Relaxed structures: I4/mmm PbF4(001) on Fm-3m LiF(100)

2 cells of PbF4(001) on 5 of LiF(100), with [1-10] along [01-3]; the film is strained by +3.6% and +3.6% in the plane and −0.9% along its normal. The learned potential PET-MAD placed the film on the substrate, for up to three pairs of terminations. DFT then relaxed up to 6 Å on each side of the interface, with the rest of the substrate held and the rest of the film rigid, and the same atoms of each slab alone.

The interface (85 F, 45 Li and 10 Pb atoms), relaxed in r2SCAN+rVV10:
140
Lattice="2.8046 5.6093 0 -5.6093 2.8046 0 0 0 51.2" pbc="T T F"
F -1.398 1.402 6.693
F -4.202 4.207 6.693
F -1.398 4.207 6.693
F 1.407 4.207 6.693
F -1.398 7.011 6.693
Li -2.803 2.803 6.776
Li 0.001 2.803 6.776
Li -2.803 5.607 6.776
Li 0.001 5.607 6.776
Li -2.803 8.412 6.776
Li -1.398 1.404 8.709
F -5.607 2.804 8.72
F -2.802 2.804 8.72
F 0.003 2.804 8.72
Li -4.203 4.209 8.709
Li -1.398 4.209 8.709
Li 1.407 4.209 8.709
F -2.802 5.609 8.72
F 0.003 5.609 8.72
Li -1.398 7.013 8.709
Li 0 0 10.709
F -1.402 1.402 10.709
Li -2.805 2.805 10.709
Li 0 2.805 10.709
F -4.207 4.207 10.709
F -1.402 4.207 10.709
F 1.402 4.207 10.709
Li -2.805 5.609 10.709
Li 0 5.609 10.709
F -1.402 7.012 10.709
F 0 0 12.692
Li -1.402 1.402 12.692
F -2.805 2.805 12.692
F 0 2.805 12.692
Li -4.207 4.207 12.692
Li -1.402 4.207 12.692
Li 1.402 4.207 12.692
F -2.805 5.609 12.692
F 0 5.609 12.692
Li -1.402 7.012 12.692
Li 0 0 14.675
F -1.402 1.402 14.675
Li -2.805 2.805 14.675
Li 0 2.805 14.675
F -4.207 4.207 14.675
F -1.402 4.207 14.675
F 1.402 4.207 14.675
Li -2.805 5.609 14.675
Li 0 5.609 14.675
F -1.402 7.012 14.675
F 0 0 16.658
Li -1.402 1.402 16.658
F -2.805 2.805 16.658
F 0 2.805 16.658
Li -4.207 4.207 16.658
Li -1.402 4.207 16.658
Li 1.402 4.207 16.658
F -2.805 5.609 16.658
F 0 5.609 16.658
Li -1.402 7.012 16.658
F -1.403 1.402 18.653
Li -2.808 2.804 18.653
Li 0.001 2.805 18.652
F -4.208 4.207 18.654
F -1.404 4.207 18.653
F 1.402 4.208 18.654
Li -2.807 5.611 18.656
Li -0.001 5.61 18.654
Li 2.805 5.608 18.656
F -1.405 7.011 18.654
Li -1.403 1.4 20.647
F -2.813 2.805 20.641
F 0.003 2.804 20.64
Li -1.406 4.21 20.644
F -0.002 5.61 20.643
Li -4.21 4.207 20.66
Li 1.406 4.208 20.663
F -2.808 5.612 20.654
F 2.804 5.607 20.656
Li -1.41 7.012 20.665
F -1.415 1.415 22.627
Li -2.812 2.81 22.595
Li 0.002 2.8 22.591
F -1.394 4.199 22.619
Li -2.803 5.607 22.644
Li -0.001 5.61 22.602
F -4.21 4.207 22.674
F 1.396 4.206 22.681
Li 2.796 5.611 22.651
F -1.402 7.011 22.685
F -0.688 0.591 25.024
F -2.15 4.828 25.026
F -1.419 2.709 26.921
F -0.015 5.515 26.92
Pb -0.715 0.605 26.982
F -4.223 4.111 26.959
Pb -2.122 4.816 26.983
F -2.821 6.918 26.962
F -0.737 0.622 28.945
F -3.523 2.01 28.85
F 0.689 3.411 28.85
F -2.096 4.802 28.947
Pb -3.521 2.011 30.815
F -1.417 2.71 30.817
Pb 0.686 3.413 30.815
F -4.218 4.114 30.813
F -0.011 5.517 30.813
F -2.819 6.917 30.817
F -0.714 0.607 32.654
F -2.116 4.814 32.654
F -3.52 2.01 32.787
F 0.687 3.412 32.787
Pb -0.716 0.609 34.626
F -1.413 2.712 34.623
F -4.221 4.112 34.628
Pb -2.118 4.815 34.626
F -0.015 5.514 34.628
F -2.815 6.919 34.623
F -3.518 2.009 36.465
F 0.689 3.412 36.465
F -0.715 0.607 36.597
F -2.118 4.814 36.597
Pb -3.521 2.011 38.436
F -1.417 2.71 38.439
Pb 0.686 3.413 38.436
F -4.218 4.114 38.434
F -0.011 5.517 38.434
F -2.819 6.917 38.439
F -3.519 2.009 40.4
F 0.688 3.412 40.4
F -0.71 0.608 40.48
F -2.112 4.814 40.48
Pb -0.716 0.6 42.443
Pb -2.119 4.807 42.443
F -1.419 2.703 42.466
F -4.221 4.1 42.467
F -0.014 5.503 42.467
F -2.822 6.91 42.466
F -0.722 0.602 44.393
F -2.124 4.809 44.393

The strained slab of I4/mmm PbF4(001) alone (40 F and 10 Pb atoms), relaxed in r2SCAN+rVV10:
50
Lattice="2.8046 5.6093 0 -5.6093 2.8046 0 0 0 33.6" pbc="T T F"
F -0.711 0.598 7.092
F -2.111 4.806 7.093
Pb -0.709 0.598 9.042
F -1.409 2.703 9.02
F -4.214 4.104 9.02
Pb -2.111 4.805 9.042
F -0.007 5.505 9.018
F -2.814 6.908 9.02
F -0.707 0.6 11.003
F -3.512 2.006 11.027
F 0.694 3.409 11.026
F -2.109 4.808 11.004
Pb -3.513 2.007 12.99
F -1.409 2.706 12.992
Pb 0.694 3.409 12.99
F -4.21 4.111 12.987
F -0.003 5.513 12.987
F -2.812 6.913 12.992
F -0.706 0.603 14.828
F -2.109 4.81 14.828
F -3.512 2.006 14.961
F 0.694 3.408 14.961
Pb -0.709 0.605 16.8
F -1.406 2.708 16.798
F -4.214 4.108 16.802
Pb -2.111 4.812 16.8
F -0.007 5.51 16.802
F -2.808 6.915 16.798
F -3.511 2.006 18.639
F 0.696 3.408 18.639
F -0.708 0.604 18.772
F -2.11 4.811 18.772
Pb -3.513 2.007 20.611
F -1.409 2.706 20.613
Pb 0.694 3.409 20.611
F -4.21 4.111 20.608
F -0.003 5.513 20.608
F -2.812 6.913 20.613
F -3.512 2.006 22.574
F 0.695 3.408 22.574
F -0.702 0.604 22.654
F -2.105 4.811 22.654
Pb -0.709 0.597 24.617
F -1.412 2.699 24.64
F -4.214 4.096 24.642
Pb -2.111 4.803 24.617
F -0.007 5.499 24.642
F -2.814 6.906 24.64
F -0.715 0.598 26.568
F -2.117 4.805 26.568
